Relaxed point defects in Ti3WC4 (R-3m)

Each is one defect in a periodic cell, named by the atoms that it adds and removes. Nearby atoms may have rearranged, and its site needn't be the most stable one. Unless it was free, the lattice is the bulk crystal's, which may come from another functional.

Cu in place of one Ti atom (C56CuTi41W14), relaxed in r2SCAN:
112
Lattice="1.5196 7.8961 0 -7.598 -2.632 0 9.1177 14.0376 20.2332" pbc="T T T"
C -3.05 0.017 0.007
C -1.497 2.637 0.008
C -3.037 5.266 -0.002
C 1.516 7.879 0.007
Cu -6.074 1.757 1.028
Ti -4.579 -0.851 1.275
Ti -3.07 1.753 1.278
Ti 0.016 1.787 1.281
Ti -4.567 4.355 1.273
Ti -1.483 4.393 1.276
Ti 0.021 6.993 1.28
C -4.563 0.88 2.547
C -1.518 0.878 2.536
C -3.046 3.506 2.527
C 0.004 3.512 2.549
C -1.511 6.137 2.527
C 1.521 6.136 2.547
C -4.556 6.151 2.527
W -4.564 2.633 3.808
W -1.536 2.627 3.828
W 1.524 2.637 3.809
W -3.038 5.264 3.813
W 0.003 5.259 3.808
W -1.506 7.885 3.827
W 1.525 7.913 3.827
C -3.048 3.508 5.093
C -0.005 3.507 5.087
C -1.512 6.135 5.092
C 1.521 6.148 5.086
C -3.033 8.77 5.086
C 0.001 8.774 5.098
C 3.043 8.783 5.092
Ti -1.518 4.388 6.347
Ti 1.521 4.387 6.34
Ti -3.038 7.018 6.348
Ti 0.002 7.019 6.35
Ti 3.042 7.019 6.348
Ti -1.519 9.651 6.349
Ti 1.52 9.652 6.35
C -3.038 5.265 7.603
C 0.002 5.264 7.603
C 3.04 5.265 7.603
C -1.518 7.897 7.605
C 1.521 7.896 7.606
C 0.002 10.529 7.605
C 3.041 10.529 7.603
Ti -1.518 6.142 8.862
Ti 1.521 6.142 8.86
Ti 0.002 8.774 8.863
Ti 3.041 8.775 8.862
Ti -1.518 11.406 8.862
Ti 1.522 11.407 8.861
Ti 4.56 11.406 8.86
C 0.002 7.02 10.118
C 3.041 7.02 10.118
C -1.518 9.652 10.118
C 1.522 9.652 10.118
C 4.561 9.652 10.118
C 0.002 12.284 10.118
C 3.041 12.284 10.118
Ti -1.518 7.897 11.373
Ti 1.522 7.897 11.374
Ti 4.561 7.897 11.373
Ti 0.002 10.529 11.373
Ti 3.041 10.529 11.372
Ti 1.522 13.161 11.373
Ti 4.561 13.161 11.372
C 0.002 8.775 12.633
C 3.042 8.775 12.633
C 1.522 11.407 12.632
C 4.561 11.407 12.632
C 0.002 14.039 12.632
C 3.042 14.039 12.633
C 6.081 14.039 12.632
Ti 1.522 9.652 13.891
Ti 4.562 9.653 13.889
Ti 0.003 12.284 13.888
Ti 3.042 12.284 13.888
Ti 6.081 12.285 13.889
Ti 1.522 14.917 13.89
Ti 4.561 14.917 13.89
C 0.003 10.53 15.146
C 3.042 10.529 15.146
C 6.082 10.53 15.146
C 1.522 13.161 15.146
C 4.562 13.163 15.146
C 3.043 15.794 15.148
C 6.082 15.795 15.146
W 1.524 11.408 16.421
W 4.562 11.408 16.417
W 3.041 14.04 16.423
W 6.081 14.04 16.421
W 1.524 16.673 16.423
W 4.563 16.67 16.422
W 7.602 16.672 16.421
C 1.521 13.159 17.711
C 4.564 13.161 17.709
C 7.599 13.166 17.71
C 3.042 15.794 17.717
C 6.086 15.795 17.71
C 4.563 18.429 17.708
C 7.599 18.426 17.708
Ti 3.043 12.277 18.982
Ti 4.56 14.923 18.987
Ti 7.602 14.917 18.983
Ti 3.039 17.544 18.988
Ti 9.127 17.549 18.989
Ti 6.087 17.554 18.981
Ti 7.594 20.184 18.981
C 3.042 13.991 20.197
C 4.606 16.697 20.195
C 9.079 19.328 20.196

Cu in place of one W atom (C56CuTi42W13), relaxed in r2SCAN:
112
Lattice="1.5196 7.8961 0 -7.598 -2.632 0 9.1177 14.0376 20.2332" pbc="T T T"
C -6.074 -0.003 0
C -1.525 2.637 0.002
C -3.034 5.271 0.002
C 0.002 5.26 0.003
C 1.518 7.901 0.021
Ti -4.544 -0.867 1.238
Ti -6.085 1.738 1.233
Ti -3.057 1.772 1.245
Ti -1.514 4.391 1.248
Ti -0.024 1.739 1.307
Ti -4.569 4.397 1.301
Ti 0.007 7.051 1.305
C -4.558 0.874 2.485
C -1.562 0.904 2.502
C -3.047 3.515 2.518
C 0.005 3.492 2.52
C -1.496 6.15 2.518
C 1.534 6.094 2.528
C -4.506 6.154 2.528
W -4.549 2.58 3.805
W -1.532 2.63 3.812
W 1.547 2.652 3.809
W 0.003 5.231 3.81
W -2.986 5.277 3.807
Cu 1.83 7.72 3.791
W -1.521 7.908 3.808
C -3.047 3.514 5.082
C 0.004 3.495 5.086
C 1.531 6.103 5.066
C -1.499 6.15 5.088
C -3.039 8.771 5.111
C -0.044 8.803 5.095
C 3.085 8.785 5.066
Ti 3.025 7.03 6.31
Ti 0.001 7.052 6.313
Ti 1.495 9.64 6.313
Ti -1.516 4.394 6.372
Ti 1.511 4.372 6.384
Ti -3.027 7.029 6.379
Ti -1.539 9.67 6.375
C -3.036 5.275 7.597
C 0.002 5.261 7.597
C 3.027 5.27 7.607
C -1.52 7.9 7.602
C 1.516 7.903 7.578
C -0.009 10.535 7.599
C 3.041 10.527 7.598
Ti -1.521 6.148 8.863
Ti 1.513 6.151 8.854
Ti 0.002 8.778 8.858
Ti 3.034 8.774 8.853
Ti -1.527 11.411 8.86
Ti 1.515 11.407 8.866
Ti 4.556 11.412 8.872
C -0.002 7.025 10.113
C 3.035 7.025 10.113
C -1.522 9.656 10.119
C 1.517 9.654 10.112
C 4.557 9.654 10.119
C -0.002 12.287 10.118
C 3.035 12.286 10.119
Ti -1.521 7.899 11.368
Ti 1.518 7.898 11.368
Ti 4.557 7.9 11.366
Ti -0.003 10.531 11.368
Ti 3.038 10.531 11.367
Ti 1.518 13.163 11.367
Ti 4.557 13.164 11.368
C -0.002 8.777 12.635
C 3.037 8.777 12.635
C 1.518 11.409 12.637
C 4.556 11.409 12.637
C -0.002 14.041 12.637
C 3.037 14.042 12.635
C 6.077 14.041 12.635
Ti 1.518 9.653 13.885
Ti 4.558 9.653 13.886
Ti -0.001 12.285 13.885
Ti 3.038 12.284 13.887
Ti 6.077 12.285 13.886
Ti 1.519 14.916 13.885
Ti 4.559 14.918 13.885
C -0.001 10.531 15.152
C 3.038 10.532 15.152
C 6.077 10.532 15.152
C 1.518 13.163 15.152
C 4.558 13.163 15.152
C 3.038 15.795 15.151
C 6.077 15.796 15.151
W 1.519 11.408 16.435
W 4.557 11.408 16.435
W 3.038 14.041 16.432
W 6.077 14.042 16.431
W 1.518 16.674 16.434
W 4.557 16.673 16.433
W 7.598 16.674 16.435
C 1.519 13.163 17.72
C 4.556 13.162 17.715
C 7.596 13.166 17.719
C 3.036 15.798 17.715
C 6.078 15.796 17.716
C 4.555 18.428 17.72
C 7.597 18.429 17.717
Ti 3.039 12.284 18.979
Ti 4.56 14.92 18.959
Ti 7.6 14.919 18.975
Ti 9.117 17.544 18.968
Ti 3.037 17.553 18.977
Ti 6.074 17.553 18.973
Ti 7.602 20.184 18.97
C 6.081 14.042 20.229
C 4.548 16.675 20.224

Cu in place of one C atom (C55CuTi42W14), relaxed in r2SCAN:
112
Lattice="1.5196 7.8961 0 -7.598 -2.632 0 9.1177 14.0376 20.2332" pbc="T T T"
Ti -4.555 -0.877 1.245
Ti -6.078 1.755 1.244
Ti -3.037 1.758 1.244
Ti 0.003 1.755 1.246
Ti -4.558 4.388 1.246
Ti -1.517 4.388 1.248
Ti 0.003 7.022 1.245
C -4.556 0.879 2.496
C -1.52 0.879 2.496
C -3.041 3.51 2.495
C 0.005 3.507 2.495
C -4.555 6.145 2.496
C -1.515 6.146 2.495
C 1.523 6.14 2.496
W -4.562 2.626 3.776
W -1.518 2.629 3.771
W 1.531 2.632 3.776
W -3.041 5.268 3.771
W 0.007 5.267 3.771
W -1.52 7.906 3.776
W 1.522 7.897 3.788
C -3.019 3.499 5.05
C 0.003 3.531 5.05
C -1.536 6.133 5.05
C 1.522 6.144 5.069
C -3.037 8.775 5.072
C 0.003 8.774 5.069
C 3.041 8.774 5.069
Ti -0.134 6.943 6.216
Ti 3.177 6.941 6.216
Ti 1.523 9.809 6.217
Ti -1.517 4.388 6.369
Ti 1.551 4.435 6.368
Ti -3.092 7.022 6.367
Ti -1.491 9.603 6.368
C -3.043 5.26 7.594
C 0.001 5.274 7.594
C 3.032 5.268 7.597
C -1.51 7.904 7.597
Cu 1.522 7.897 7.62
C 0.01 10.527 7.594
C 3.044 10.52 7.597
Ti -1.468 6.145 8.867
Ti -1.544 11.448 8.867
Ti 1.499 11.363 8.867
Ti 4.561 11.407 8.874
Ti 1.524 5.986 8.992
Ti -0.135 8.851 8.992
Ti 3.176 8.855 8.992
C 0.004 7.021 10.129
C 3.04 7.021 10.129
C -1.529 9.657 10.148
C 1.522 9.65 10.129
C 4.571 9.66 10.148
C 0.002 12.284 10.136
C 3.043 12.271 10.148
Ti -1.514 7.9 11.418
Ti 1.522 7.898 11.37
Ti 4.578 7.889 11.398
Ti 0 10.549 11.398
Ti 3.042 10.525 11.418
Ti 1.506 13.15 11.398
Ti 4.557 13.163 11.418
C 0.001 8.774 12.66
C 3.041 8.776 12.66
C 1.522 11.404 12.652
C 4.561 11.407 12.656
C 0.004 14.04 12.653
C 3.043 14.038 12.66
C 6.078 14.04 12.652
Ti 1.521 9.648 13.89
Ti 4.56 9.65 13.901
Ti 0.002 12.284 13.903
Ti 3.041 12.287 13.901
Ti 6.083 12.284 13.901
Ti 1.525 14.918 13.891
Ti 4.558 14.919 13.891
C 0.002 10.53 15.161
C 3.042 10.529 15.162
C 6.081 10.53 15.162
C 1.522 13.162 15.161
C 4.56 13.161 15.162
C 3.041 15.794 15.161
C 6.081 15.793 15.16
W 1.522 11.407 16.438
W 4.561 11.407 16.442
W 3.041 14.039 16.438
W 6.08 14.039 16.437
W 1.522 16.671 16.438
W 4.561 16.671 16.438
W 7.6 16.671 16.438
C 1.522 13.161 17.717
C 4.561 13.162 17.718
C 7.6 13.162 17.717
C 3.041 15.793 17.717
C 6.081 15.794 17.717
C 4.561 18.425 17.718
C 7.6 18.426 17.718
Ti 3.042 12.284 18.959
Ti 4.561 14.916 18.959
Ti 7.6 14.916 18.958
Ti 3.041 17.548 18.958
Ti 6.081 17.548 18.96
Ti 9.119 17.548 18.959
Ti 7.601 20.18 18.96
C 1.522 11.407 20.224
C 3.041 14.039 20.223
C 6.081 14.039 20.223
C 4.561 16.671 20.223
C 7.601 16.671 20.224
C 6.08 19.303 20.224
C 9.12 19.303 20.224
